Relaxed point defects in SrAl4O7 (C2/c)

Each is one defect in a periodic cell, named by the atoms that it adds and removes. Nearby atoms may have rearranged, and its site needn't be the most stable one. Unless it was free, the lattice is the bulk crystal's, which may come from another functional.

Cr in place of one Al atom (Al31CrO56Sr8, charge -3, atomic moments summing to 3.3 μB), loosely relaxed in r2SCAN:
96
Lattice="-1.5625 9.0297 5.3248 -1.5625 -9.0297 5.3248 11.4963 0 5.3642" pbc="T T T"
Sr -0.383 1.734 1.448
Al 1.714 -0.635 1.574
O 3.442 -0.533 2.1
O 0.648 -0.129 2.803
O -0.305 2.445 3.738
Al 3.844 -0.684 3.858
Sr -0.93 -1.481 3.998
O 5.367 0.182 4.027
Al 0.392 -5.044 4.06
Al 6.941 -0.569 4.058
Al 0.267 4.009 4.144
O 3.916 -2.374 4.21
Cr 1.189 1.294 4.343
O 2.679 0.041 4.896
O 3.44 -4.901 5.118
O 10.026 -0.33 5.095
O 3.524 4.265 5.16
O -0.135 0.245 5.615
O 0.74 -5.074 5.839
O 7.327 -0.52 5.826
O 0.74 4.284 5.844
Al 2.345 3.366 6.198
O -0.073 -2.388 6.265
O 6.412 2.135 6.268
O -0.307 6.84 6.283
Al 8.994 -0.748 6.443
Al 2.408 -5.338 6.456
Al 3.101 0.427 6.542
Sr -1.718 1.773 6.451
Sr 4.538 -2.873 6.643
Al -0.39 -4.001 6.748
Sr 4.353 6.067 6.738
O 4.658 -0.388 6.768
Al 6.162 0.49 6.753
Al -0.417 5.2 6.772
Al 6.692 -5.319 6.946
Al 0.246 -0.803 6.91
Al 6.706 3.707 6.943
O 3.294 2.064 7.033
O 2.905 -6.866 7.096
O 9.361 -2.28 7.154
O 8.342 -4.946 7.547
O 1.913 -0.503 7.527
O 8.363 4.081 7.525
O 9.156 0.431 7.724
O 2.611 4.476 7.714
O 2.625 -4.177 7.76
O 5.615 -4.912 8.271
O -0.762 -0.393 8.29
O 5.674 4.139 8.287
O -0.075 -4.064 8.511
O 6.518 0.461 8.524
O -0.035 5.096 8.545
O -0.883 2.376 8.821
O 5.521 -2.239 8.922
O 5.552 6.815 8.9
Al 1.698 5.141 9.017
Al 1.588 -3.753 9.119
Al 8.171 0.849 9.098
Al 8.757 -5.021 9.321
O 10.33 -4.279 9.319
Sr -2.687 -1.623 9.318
Al 2.246 -0.557 9.274
Sr 3.805 2.751 9.285
Al 8.763 4.036 9.3
O 10.252 4.951 9.314
Sr 3.605 -6.28 9.44
Al 5.374 -0.59 9.398
O 3.816 0.172 9.451
Al -0.539 0.825 9.522
Al 5.875 -3.787 9.603
Al 5.917 5.278 9.603
O 8.548 -6.671 9.775
O 1.955 -2.178 9.768
O 8.357 2.424 9.792
O 1.131 0.546 10.144
O 7.544 -4.032 10.197
O 7.575 5.059 10.213
O 8.489 -0.28 10.403
O -1.591 0.444 10.845
O 4.841 -4.203 10.946
O 4.87 4.834 10.936
O 5.799 -0.492 11.165
O 4.793 2.153 11.596
Al 7.477 -0.712 11.751
O 9.525 -4.695 11.931
Al 1.485 0.528 11.914
Al 7.971 -3.925 11.963
O 3.029 -0.273 12.045
Al 4.595 0.497 12.045
O 9.542 4.366 12.003
Al 7.966 5.107 11.985
O 7.831 -2.27 12.41
O 7.729 0.406 13.086
O 5.001 0.447 13.818
Al 6.663 0.803 14.42

Cr in place of one Al atom (Al31CrO56Sr8, charge -2, atomic moments summing to 3.7 μB), loosely relaxed in r2SCAN:
96
Lattice="-1.5625 9.0297 5.3248 -1.5625 -9.0297 5.3248 11.4963 0 5.3642" pbc="T T T"
Sr -0.373 1.701 1.402
Al 1.743 -0.704 1.557
O 3.457 -0.539 2.114
O 0.645 -0.241 2.779
O -0.284 2.451 3.658
Al 3.851 -0.628 3.876
O -1.16 -4.292 3.971
Sr -0.961 -1.51 4.006
O 5.397 0.191 4.01
Al 0.397 -5.058 4.058
Al 6.957 -0.568 4.076
Al 0.228 4.014 4.1
Cr 1.178 1.266 4.222
O 3.811 -2.295 4.324
O 2.757 0.233 4.889
O 3.453 -4.896 5.104
O 10.023 -0.328 5.099
O 3.495 4.182 5.134
O -0.084 0.286 5.622
O 0.753 -5.071 5.838
O 7.326 -0.52 5.843
O 0.723 4.1 5.846
O -0.164 6.752 6.227
O -0.093 -2.39 6.263
O 6.357 2.152 6.274
Al 2.376 3.568 6.345
Al 2.421 -5.344 6.441
Al 9 -0.757 6.452
Sr -1.765 1.747 6.484
Al 3.064 0.437 6.585
O -1.951 4.345 6.649
Al -0.389 -4.009 6.741
Sr 4.537 -2.84 6.671
Sr 4.466 6.136 6.706
O 4.645 -0.302 6.788
Al 6.182 0.505 6.769
Al -0.399 5.137 6.755
Al 6.696 -5.307 6.939
Al 0.24 -0.808 6.901
Al 6.703 3.718 6.939
O 2.911 -6.876 7.073
O 9.378 -2.292 7.147
O 2.906 2.082 7.099
O 8.349 -4.951 7.535
O 1.916 -0.574 7.518
O 8.358 4.08 7.524
O 9.161 0.42 7.734
O 2.661 4.668 7.733
O 2.645 -4.207 7.766
O 5.627 -4.889 8.264
O -0.776 -0.394 8.27
O 5.654 4.145 8.273
O -0.066 -4.092 8.519
O 6.526 0.479 8.538
O -0.016 5.058 8.526
O -0.881 2.356 8.832
O 5.522 -2.216 8.928
O 5.554 6.82 8.902
Al 1.6 -3.778 9.109
Al 8.184 0.846 9.109
Al 1.687 5.216 9.061
Al 8.76 -5.024 9.307
Sr -2.699 -1.627 9.32
Al 2.246 -0.587 9.271
Sr 3.784 2.76 9.323
Al 8.75 4.03 9.298
Sr 3.703 -6.28 9.378
Al 5.37 -0.566 9.402
O 3.803 0.185 9.413
O 10.237 4.952 9.356
Al -0.544 0.8 9.524
Al 5.892 -3.767 9.596
Al 5.908 5.277 9.599
O 8.547 -6.67 9.769
O 1.987 -2.217 9.773
O 8.376 2.419 9.802
O 1.123 0.507 10.137
O 7.557 -4.026 10.187
O 7.564 5.05 10.208
O 8.495 -0.279 10.421
O -1.593 0.39 10.841
O 4.849 -4.2 10.93
O 4.855 4.837 10.927
O 5.788 -0.484 11.169
O 4.778 2.163 11.598
Al 7.465 -0.723 11.754
Al 1.489 0.514 11.903
O 9.523 -4.699 11.963
Al 7.969 -3.932 11.951
O 3.04 -0.275 12.015
Al 7.975 5.097 11.974
Al 4.598 0.51 12.059
O 7.814 -2.281 12.413
O 7.722 0.395 13.089
O 4.998 0.458 13.827
Al 6.662 0.802 14.422

Cr in place of one Al atom (Al31CrO56Sr8, charge +2, atomic moments summing to 0.9 μB), loosely relaxed in r2SCAN:
96
Lattice="-1.5625 9.0297 5.3248 -1.5625 -9.0297 5.3248 11.4963 0 5.3642" pbc="T T T"
Al 1.751 -0.774 1.606
O 3.34 -0.438 2.291
O 0.638 -0.323 3.024
O 0.676 2.31 3.652
O 5.384 0.221 3.764
O -1.149 -4.308 4.01
O -1.121 4.722 3.988
Al 0.42 -5.058 4.11
Al 6.926 -0.552 4.075
Al 3.832 -0.513 4.09
Al 0.452 4.047 4.13
Cr 0.949 0.77 4.316
O 3.573 -2.159 4.49
O 2.543 0.555 4.87
O 3.539 -4.824 5.129
O 9.928 -0.305 5.102
O 3.529 4.134 5.123
O -0.057 0.331 5.611
O 7.255 -0.522 5.839
O 0.826 -4.974 5.863
O 0.825 4.037 5.872
O 6.398 2.178 6.209
O -0.24 -2.315 6.272
O -0.24 6.712 6.311
Al 8.928 -0.798 6.445
O 4.557 -0.178 6.383
Al 2.492 -5.277 6.455
Al 2.5 3.726 6.477
Sr 10.971 1.752 6.617
O -1.911 -4.747 6.682
Sr 4.65 -2.857 6.653
Al 6.141 0.562 6.709
O -1.914 4.297 6.652
Sr 4.652 6.163 6.68
Al -0.351 -3.974 6.752
Al -0.357 5.053 6.784
Al 6.784 -5.305 6.873
Al 6.786 3.73 6.872
O 2.858 -6.821 7.139
O 9.331 -2.351 7.091
Al 0.155 -0.837 7.061
Al 3.14 0.502 7.163
O 2.858 2.192 7.194
O 8.467 -5.057 7.44
O 8.464 3.978 7.455
O 1.764 -0.489 7.67
O 2.771 -4.158 7.787
O 9.207 0.314 7.78
O 2.743 4.879 7.79
O 5.77 -4.832 8.21
O 5.755 4.192 8.206
O -0.975 -0.325 8.275
O 0.063 -4.055 8.514
O 6.486 0.523 8.478
O 0.027 4.984 8.535
O 5.595 -2.156 8.869
O -1.046 2.326 8.946
O 5.604 6.863 8.878
O 3.784 0.217 8.995
Al 1.733 -3.749 9.128
Al 8.166 0.8 9.098
Al 1.686 5.318 9.118
Al 8.784 -5.057 9.215
Al 8.811 3.964 9.228
Sr 3.898 -6.174 9.312
Sr 10.124 -1.822 9.41
Al 5.367 -0.537 9.377
Sr 3.856 2.938 9.367
Al 6 -3.706 9.537
Al 2.228 -0.529 9.547
Al 6.013 5.314 9.535
Al -0.687 0.78 9.632
O 8.504 -6.675 9.736
O 2.072 -2.214 9.841
O 8.614 2.336 9.757
O 7.687 -3.957 10.115
O 7.688 5.047 10.109
O 0.94 0.465 10.27
O 8.397 -0.318 10.438
O 4.976 -4.172 10.871
O 4.98 4.847 10.865
O -1.746 0.364 10.983
O 5.68 -0.5 11.135
O 4.801 2.176 11.537
O 2.988 -0.193 11.634
Al 7.354 -0.796 11.761
Al 8.025 -3.968 11.897
Al 8.026 5.06 11.882
Al 1.421 0.549 12.048
Al 4.547 0.554 12.037
Sr 9.364 1.767 12.124
O 7.769 -2.344 12.414
O 7.577 0.328 13.087
O 4.889 0.511 13.794
Al 6.55 0.799 14.408
Sr 8.641 -1.719 14.716

Cu in place of one Al atom (Al31CuO56Sr8, charge -2), loosely relaxed in r2SCAN:
96
Lattice="-1.5625 9.0297 5.3248 -1.5625 -9.0297 5.3248 11.4963 0 5.3642" pbc="T T T"
Sr -0.124 1.753 1.301
Al 1.926 -0.895 1.516
O 0.922 -0.428 2.856
O 1.049 2.289 3.372
Cu -0.088 3.681 3.825
Sr -1.007 -1.687 3.891
Al 3.955 -0.599 3.886
Al 7.056 -0.529 4.044
O 5.487 0.224 3.972
Al 0.29 -5.021 4.142
Al 1.199 0.773 4.131
O 3.636 -2.204 4.429
O 2.852 0.482 4.775
O 10.225 -0.368 5.055
O 3.282 -4.83 5.197
O 3.202 4.265 5.186
O 0.151 0.323 5.459
O 6.245 -4.134 5.694
O 7.483 -0.373 5.785
O 0.591 -5.051 5.923
O -0.145 -2.326 6.083
O 0.521 3.616 6.231
O -0.016 6.564 6.214
O 6.182 2.182 6.286
Al 9.141 -0.715 6.385
Al 2.256 -5.34 6.52
Sr -1.596 1.851 6.509
Al 2.24 3.612 6.495
O 4.706 -0.32 6.642
Al 3.162 0.489 6.553
Al 6.234 0.514 6.702
Sr 4.33 6.191 6.749
Al -0.51 -3.885 6.793
Sr 4.371 -2.852 6.803
Al 0.33 -0.813 6.788
Al -0.427 4.97 6.77
Al 6.581 -5.243 7.041
Al 6.48 3.744 6.978
O 2.754 -6.904 7.086
O 9.367 -2.273 7.094
O 2.906 2.103 7.088
O 2.021 -0.615 7.408
O 2.06 8.401 7.416
O 8.098 4.054 7.578
O 8.193 -4.868 7.7
O 9.405 0.42 7.718
O 2.486 -4.257 7.877
O 2.538 4.728 7.857
O -0.648 -0.24 8.118
O 5.46 -4.884 8.348
O 5.438 4.151 8.335
O 6.672 0.39 8.445
O -0.198 -3.547 8.479
O -0.167 5.117 8.594
O 9.99 4.923 8.928
O 5.486 -2.219 8.989
O -0.947 2.386 8.965
O 5.49 6.828 8.951
Al 8.32 0.778 9.056
O 10.25 -4.256 9.198
Al 1.402 -3.663 9.156
Sr -2.409 -1.795 9.224
Al 2.339 -0.562 9.2
Al 1.528 5.29 9.156
O 3.897 0.22 9.275
Al 8.57 4.003 9.349
Sr 3.494 -6.197 9.436
Al 5.464 -0.545 9.384
Sr 3.618 2.791 9.418
Al 8.681 -4.98 9.535
Al -0.46 0.816 9.502
Al 5.773 -3.781 9.704
Al 5.745 5.268 9.672
O 8.637 -6.696 9.815
O 2.044 -2.149 9.783
O 8.52 2.33 9.788
O 1.242 0.577 10.07
O 7.359 4.909 10.312
O 7.378 -4.091 10.375
O 8.628 -0.358 10.361
O -1.419 0.234 10.838
O 4.614 -4.173 10.969
O 5.91 -0.357 11.115
O 4.731 2.234 11.636
O 9.451 -4.666 11.745
Al 7.581 -0.684 11.727
Al 1.563 0.535 11.866
O 9.447 4.371 11.858
O 3.141 -0.201 11.964
Al 4.707 0.565 12.058
Al 7.86 5.061 12.075
Al 7.893 -3.968 12.245
O 7.821 -2.236 12.428
O 7.867 0.471 13.024
O 5.157 0.408 13.791
Al 6.829 0.788 14.396

Cu in place of one Al atom (Al31CuO56Sr8, atomic moments summing to 1.9 μB), loosely relaxed in r2SCAN:
96
Lattice="-1.5625 9.0297 5.3248 -1.5625 -9.0297 5.3248 11.4963 0 5.3642" pbc="T T T"
Sr -0.216 1.69 1.255
Al 1.873 -0.839 1.532
O 3.554 -0.572 2.102
O 0.849 -0.364 2.864
O 0.832 2.3 3.468
Sr -1.049 -1.708 3.934
Al 3.904 -0.575 3.883
O 5.447 0.225 3.966
Cu 0.212 3.916 3.995
Al 0.296 -5.04 4.101
Al 7.007 -0.542 4.061
Al 1.132 0.75 4.189
O 3.589 -2.188 4.4
O 2.791 0.502 4.782
O 3.316 -4.836 5.124
O 10.154 -0.362 5.078
O 3.313 4.199 5.123
O 0.078 0.321 5.506
O 7.433 -0.415 5.806
O 0.624 -5.068 5.901
O 0.58 3.813 5.934
O -0.167 -2.341 6.203
O -0.101 6.641 6.219
O 6.312 2.206 6.27
Al 9.085 -0.748 6.409
Al 2.302 3.66 6.436
Al 2.311 -5.329 6.464
O 4.687 -0.248 6.641
Al 3.122 0.51 6.565
Sr -1.781 1.732 6.609
Sr 4.426 -2.811 6.721
Al 6.236 0.545 6.724
Al -0.509 5.033 6.696
Sr 4.414 6.211 6.726
Al -0.48 -3.944 6.771
Al 0.298 -0.798 6.844
Al 6.581 -5.277 6.959
Al 6.607 3.765 6.964
O 2.774 -6.88 7.085
O 9.368 -2.307 7.105
O 2.804 2.125 7.072
O 1.986 -0.588 7.428
O 8.233 -4.93 7.572
O 8.262 4.129 7.584
O 9.375 0.378 7.734
O 2.539 -4.21 7.798
O 2.539 4.779 7.775
O -0.706 -0.274 8.168
O 5.526 -4.883 8.3
O 5.532 4.148 8.291
O -0.158 -3.788 8.541
O 6.654 0.443 8.476
O -0.157 5.076 8.525
O 5.532 -2.198 8.927
O -0.958 2.369 8.922
O 5.499 6.827 8.934
Al 1.53 -3.695 9.134
Al 8.314 0.781 9.069
Al 1.529 5.3 9.1
Al 2.321 -0.55 9.219
Al 8.661 -5.065 9.306
Sr -2.543 -1.685 9.262
O 3.88 0.224 9.275
Al 8.662 4.017 9.333
Sr 3.638 -6.232 9.387
Al 5.448 -0.536 9.374
Sr 3.643 2.795 9.373
O 10.212 -4.291 9.487
Al -0.483 0.819 9.523
Al 5.82 -3.756 9.623
O 10.155 4.907 9.606
Al 5.791 5.269 9.623
O 8.672 2.343 9.738
O 8.589 -6.717 9.775
O 2.023 -2.156 9.767
O 1.203 0.564 10.085
O 7.478 -4.1 10.238
O 7.434 4.928 10.246
O 8.589 -0.333 10.403
O -1.485 0.287 10.851
O 4.761 -4.143 10.961
O 4.729 4.873 10.955
O 5.862 -0.419 11.127
O 4.723 2.196 11.591
Al 7.522 -0.732 11.733
O 3.095 -0.23 11.944
Al 1.535 0.543 11.874
Al 7.892 -3.953 11.975
Al 4.657 0.535 12.042
Al 7.863 5.064 11.98
O 9.409 4.282 12.149
O 9.449 -4.739 12.205
O 7.85 -2.292 12.412
O 7.8 0.39 13.06
O 5.081 0.414 13.79
Al 6.734 0.755 14.397

Cu in place of one Al atom (Al31CuO56Sr8, charge +2), loosely relaxed in r2SCAN:
96
Lattice="-1.5625 9.0297 5.3248 -1.5625 -9.0297 5.3248 11.4963 0 5.3642" pbc="T T T"
Al 1.671 -0.642 1.609
O 3.33 -0.416 2.185
O 0.7 0.192 2.909
Cu 0.245 4.268 3.375
Al 0.455 -5.108 3.849
Al 3.749 -0.536 3.941
O 5.317 0.202 4.016
Al 6.862 -0.581 4.113
O -1.239 4.71 4.296
O -1.113 -4.345 4.367
O 3.534 -2.189 4.36
Al 1.005 0.949 4.465
O 0.752 2.975 4.644
O 2.631 0.509 4.91
O 3.636 -4.871 4.981
O 3.519 4.083 4.975
O 9.926 -0.235 5.171
O 0.964 -5.026 5.581
O -0.151 0.408 5.612
O 7.243 -0.565 5.885
O 0.792 3.65 5.974
O -0.197 -2.293 6.104
Al 2.57 -5.302 6.302
Al -0.316 -4.003 6.257
O 6.394 2.131 6.251
O -0.322 6.773 6.343
Al 2.63 3.658 6.399
Al 8.897 -0.78 6.48
Sr 4.672 -2.816 6.588
Sr 10.941 1.666 6.61
Al -0.445 5.051 6.596
Sr 4.645 6.241 6.594
O 4.586 -0.305 6.675
Al 3.051 0.486 6.693
Al 6.115 0.513 6.772
Al 6.773 -5.333 6.943
O -1.939 -4.555 6.945
Al 0.125 -0.79 6.904
Al 6.754 3.681 6.919
O -1.995 4.304 6.907
O 2.888 -6.845 7.021
O 9.388 -2.303 7.146
O 2.981 2.147 7.127
O 1.778 -0.478 7.486
O 8.457 3.977 7.521
O 8.442 -4.976 7.552
O 2.862 -4.181 7.646
O 2.773 4.891 7.618
O 9.155 0.342 7.817
O 0.28 -4.344 8.014
O -0.944 -0.434 8.238
O 5.772 -4.903 8.297
O 5.766 4.127 8.28
O 0.106 4.904 8.316
O 6.44 0.497 8.554
O -1.04 2.253 8.793
Al 1.753 -3.843 8.95
O 5.567 -2.207 8.91
O 5.521 6.827 8.908
Al 1.734 5.272 8.982
Al 8.093 0.776 9.147
Al 2.146 -0.612 9.249
Sr 3.9 -6.295 9.272
Al 8.784 -5.02 9.298
Sr 10.305 -1.536 9.346
O 3.718 0.146 9.291
Al 8.69 3.948 9.297
Al 5.293 -0.587 9.417
Sr 3.905 2.74 9.364
Al -0.661 0.736 9.532
Al 5.971 -3.739 9.584
Al 5.942 5.293 9.575
O 1.94 -2.276 9.669
O 8.496 -6.644 9.78
O 8.501 2.329 9.797
O 0.983 0.411 10.149
O 7.675 -3.959 10.209
O 7.634 5.063 10.186
O 8.381 -0.343 10.477
O 4.981 -4.193 10.945
O -1.756 0.369 10.856
O 4.978 4.818 10.942
O 5.657 -0.544 11.195
O 4.843 2.138 11.617
Al 7.319 -0.772 11.804
Al 1.412 0.53 11.898
Al 7.971 5.099 11.945
Al 7.906 -3.886 11.967
O 2.966 -0.249 11.969
Sr 9.415 1.674 12.028
Al 4.526 0.515 12.101
O 7.692 -2.301 12.534
O 7.564 0.356 13.133
O 4.865 0.495 13.878
Al 6.516 0.834 14.44
Sr 8.624 -1.606 14.749

Cu in place of one Al atom (Al31CuO56Sr8, charge -1, atomic moments summing to 0.9 μB), loosely relaxed in r2SCAN:
96
Lattice="-1.5625 9.0297 5.3248 -1.5625 -9.0297 5.3248 11.4963 0 5.3642" pbc="T T T"
Sr -0.146 1.749 1.278
Al 1.891 -0.855 1.529
O 3.581 -0.586 2.095
O 0.878 -0.363 2.857
O 0.97 2.329 3.414
Sr -1.007 -1.702 3.912
Al 3.926 -0.577 3.879
O 5.467 0.231 3.965
Al 0.268 -5.012 4.11
Al 7.03 -0.533 4.052
Cu 0.16 3.85 4.051
Al 1.169 0.793 4.157
O 3.6 -2.186 4.405
O 2.823 0.501 4.779
O 10.192 -0.38 5.056
O 3.288 -4.817 5.156
O 3.253 4.237 5.165
O 0.121 0.343 5.484
O 7.463 -0.389 5.793
O 0.597 -5.045 5.916
O 0.513 3.703 6.078
O -0.184 -2.315 6.159
O -0.079 6.616 6.239
O 6.312 2.218 6.28
Al 9.119 -0.728 6.393
Al 2.275 -5.323 6.489
Al 2.242 3.647 6.468
O 4.709 -0.252 6.645
Al 3.143 0.51 6.558
Sr -1.69 1.79 6.591
Sr 4.383 -2.818 6.739
Al 6.255 0.551 6.717
Al -0.531 5.003 6.691
Sr 4.36 6.196 6.735
Al -0.502 -3.905 6.802
Al 0.315 -0.79 6.815
Al 6.553 -5.265 6.977
Al 6.595 3.778 6.983
O 2.766 -6.884 7.078
O 9.358 -2.289 7.101
O 2.836 2.121 7.075
O 2.009 -0.599 7.414
O 8.193 -4.907 7.601
O 8.24 4.168 7.608
O 9.404 0.404 7.717
O 2.531 -4.235 7.844
O 2.527 4.758 7.816
O -0.673 -0.24 8.144
O 5.485 -4.882 8.313
O 5.511 4.15 8.308
O -0.167 -3.696 8.52
O 6.678 0.438 8.467
O -0.187 5.117 8.556
O 5.519 -2.196 8.935
O 5.497 6.829 8.941
O -0.963 2.386 8.962
Al 1.471 -3.678 9.141
Al 8.341 0.793 9.058
Al 1.502 5.305 9.117
Sr -2.453 -1.746 9.248
Al 2.334 -0.552 9.209
Al 8.642 -5.054 9.335
O 3.892 0.232 9.271
Sr 3.556 -6.212 9.414
Al 5.462 -0.527 9.367
Sr 3.61 2.81 9.38
Al 8.666 4.044 9.36
O 10.184 -4.266 9.477
Al -0.47 0.828 9.519
Al 5.786 -3.756 9.636
Al 5.774 5.272 9.642
O 8.668 2.356 9.733
O 10.137 4.923 9.669
O 8.597 -6.715 9.786
O 2.048 -2.151 9.77
O 1.224 0.573 10.076
O 7.435 -4.101 10.251
O 7.403 4.916 10.276
O 8.618 -0.329 10.383
O -1.456 0.266 10.843
O 4.726 -4.135 10.979
O 4.699 4.885 10.971
O 5.889 -0.389 11.114
O 4.712 2.209 11.598
Al 7.555 -0.7 11.725
O 3.112 -0.223 11.947
Al 1.549 0.544 11.868
Al 7.873 -3.929 11.982
Al 4.675 0.544 12.041
Al 7.841 5.07 12.009
O 9.422 -4.702 12.149
O 9.374 4.283 12.205
O 7.842 -2.264 12.412
O 7.836 0.433 13.038
O 5.117 0.407 13.782
Al 6.778 0.756 14.392

Cu in place of one Al atom (Al31CuO56Sr8, charge +1, atomic moments summing to 2.7 μB), loosely relaxed in r2SCAN:
96
Lattice="-1.5625 9.0297 5.3248 -1.5625 -9.0297 5.3248 11.4963 0 5.3642" pbc="T T T"
Al 1.772 -0.778 1.545
O 3.409 -0.478 2.167
O 0.656 -0.383 2.877
O 0.51 2.405 3.466
Al 3.809 -0.573 3.922
O -1.165 -4.305 4.02
O 5.358 0.208 4.007
Al 0.41 -5.062 4.083
Al 6.92 -0.553 4.121
Al 0.387 4.049 4.084
Cu 0.958 0.847 4.244
O 3.628 -2.202 4.431
O 2.673 0.437 4.872
O 3.507 -4.871 5.097
O 9.983 -0.321 5.131
O 3.482 4.138 5.082
O -0.127 0.352 5.62
O 0.794 -5.012 5.845
O 0.772 4.024 5.835
O 7.284 -0.511 5.888
O -0.186 -2.339 6.225
O -0.202 6.697 6.246
O 6.352 2.173 6.255
Al 2.467 -5.298 6.432
Al 2.449 3.725 6.428
Al 8.957 -0.788 6.468
O -1.935 -4.741 6.643
Al 2.998 0.534 6.643
Sr 11.043 1.7 6.628
Al -0.364 -3.979 6.728
Sr 4.611 -2.822 6.671
O 4.576 -0.207 6.712
O -1.948 4.307 6.68
Sr 4.599 6.212 6.677
Al 6.155 0.551 6.783
Al -0.38 5.057 6.758
Al 6.728 -5.308 6.906
Al 0.184 -0.815 6.94
Al 6.726 3.732 6.904
O 2.827 -6.852 7.102
O 9.351 -2.341 7.119
O 2.795 2.173 7.109
O 8.406 -5.019 7.481
O 1.841 -0.508 7.516
O 8.402 4.016 7.483
O 2.714 4.854 7.746
O 2.725 -4.17 7.756
O 9.223 0.335 7.794
O 5.695 -4.854 8.239
O -0.884 -0.345 8.232
O 5.691 4.179 8.238
O 0.008 -4.014 8.498
O 6.518 0.51 8.549
O 0.007 5 8.515
O 5.574 -2.175 8.911
O -0.985 2.335 8.894
O 5.559 6.854 8.918
Al 1.687 -3.748 9.093
Al 8.193 0.8 9.126
Al 1.684 5.277 9.093
Al 8.758 -5.055 9.248
Al 8.763 3.986 9.249
Sr 3.829 -6.232 9.33
Al 2.226 -0.561 9.286
O 3.798 0.203 9.311
Sr 3.822 2.809 9.335
Sr 10.273 -1.719 9.377
Al 5.373 -0.55 9.432
O 10.316 4.771 9.355
Al 5.944 -3.732 9.568
Al -0.608 0.785 9.557
Al 5.94 5.298 9.569
O 8.536 -6.684 9.753
O 2.039 -2.198 9.775
O 8.585 2.356 9.774
O 7.621 -4.006 10.15
O 7.617 5.029 10.148
O 1.054 0.481 10.151
O 8.448 -0.312 10.465
O 4.903 -4.183 10.896
O -1.654 0.35 10.892
O 4.909 4.84 10.9
O 5.728 -0.511 11.199
O 4.79 2.164 11.577
Al 7.401 -0.787 11.781
Al 7.988 -3.97 11.916
O 3.011 -0.222 11.946
Al 1.448 0.55 11.912
Al 7.983 5.065 11.912
Al 4.577 0.536 12.091
Sr 9.461 1.741 12.058
O 7.804 -2.34 12.429
O 7.641 0.325 13.121
O 4.927 0.495 13.86
Al 6.594 0.785 14.438
Sr 8.711 -1.695 14.689

Cu in place of one Al atom (Al31CuO56Sr8, charge +4), loosely relaxed in r2SCAN:
96
Lattice="-1.5625 9.0297 5.3248 -1.5625 -9.0297 5.3248 11.4963 0 5.3642" pbc="T T T"
Al 1.742 -0.719 1.517
O 3.291 -0.422 2.274
O 0.594 -0.191 2.951
O 1.012 2.897 3.122
Al 0.48 -5.152 3.832
Al 0.413 4.455 3.758
O 5.361 0.156 3.928
Al 3.828 -0.633 3.975
O 0.902 0.533 4.049
Cu 2.149 1.981 4.118
Al 6.928 -0.55 4.201
O -1.115 -4.354 4.271
O 3.69 -2.273 4.399
O 3.162 3.584 4.728
O 3.591 -4.933 5.038
O 2.842 0.471 5.035
O 9.808 -0.226 5.208
O 0.87 -5.029 5.645
O 0.782 4.205 5.619
Al -0.516 -4.021 6.021
O -0.288 -2.299 6.032
O 7.155 -0.528 5.983
Al 2.482 -5.327 6.344
O 6.277 2.165 6.276
Al 2.303 3.647 6.387
O -0.399 6.789 6.358
Al 8.839 -0.79 6.535
Al -0.383 5.081 6.648
Sr 4.655 -2.886 6.672
Sr 10.918 1.784 6.744
O 4.446 -0.197 6.784
Sr 4.773 6.214 6.818
Al 6.795 -5.313 6.916
O -1.9 -4.605 6.927
Al 2.797 0.398 6.943
Al 6.055 0.57 6.852
Al 6.761 3.702 6.916
O -1.931 4.285 6.922
O 2.781 -6.867 7.096
O 9.315 -2.346 7.139
O 2.482 2.086 7.153
O 8.479 -5.05 7.529
O 8.457 3.956 7.491
Al 0.096 -1.669 7.61
O 2.805 4.79 7.624
O 2.753 -4.233 7.708
O 1.69 -0.801 7.722
O 9.143 0.294 7.89
O 5.814 -4.825 8.271
O 5.778 4.213 8.266
O -1.03 -0.577 8.352
O 0.136 4.906 8.375
O 0.07 -3.353 8.482
O 6.417 0.574 8.617
O -0.994 2.198 8.804
O 5.598 -2.156 8.929
Al 1.722 -3.849 9.04
Al 1.77 5.206 9.018
O 5.683 6.886 8.996
Sr 4.052 -6.307 9.217
O 3.704 0.14 9.212
Al 8.103 0.838 9.191
Al 8.752 -5.033 9.29
Sr 3.904 2.803 9.298
Al 8.782 3.989 9.268
Sr 10.087 -1.653 9.373
Al 2.206 -0.757 9.521
Al 5.319 -0.559 9.474
O 10.267 4.885 9.462
Al 6.002 -3.697 9.602
Al -0.698 0.67 9.566
Al 6.018 5.308 9.62
O 8.635 2.364 9.806
O 8.488 -6.625 9.853
O 2.225 -2.449 9.952
O 7.704 -3.918 10.211
O 0.915 0.253 10.243
O 7.681 5.025 10.204
O 8.375 -0.255 10.552
O 4.944 -4.229 10.891
O -1.783 0.428 10.943
O 4.974 4.834 10.922
O 5.631 -0.514 11.238
O 4.772 2.175 11.595
O 2.961 -0.221 11.839
Al 7.299 -0.763 11.85
Al 7.977 -3.91 12
Al 1.369 0.526 11.962
Al 8.021 5.06 11.953
Al 4.518 0.565 12.133
Sr 9.325 1.689 12.113
O 7.671 -2.309 12.511
O 7.506 0.366 13.185
O 4.812 0.602 13.913
Al 6.484 0.872 14.503
Sr 8.416 -1.641 14.81
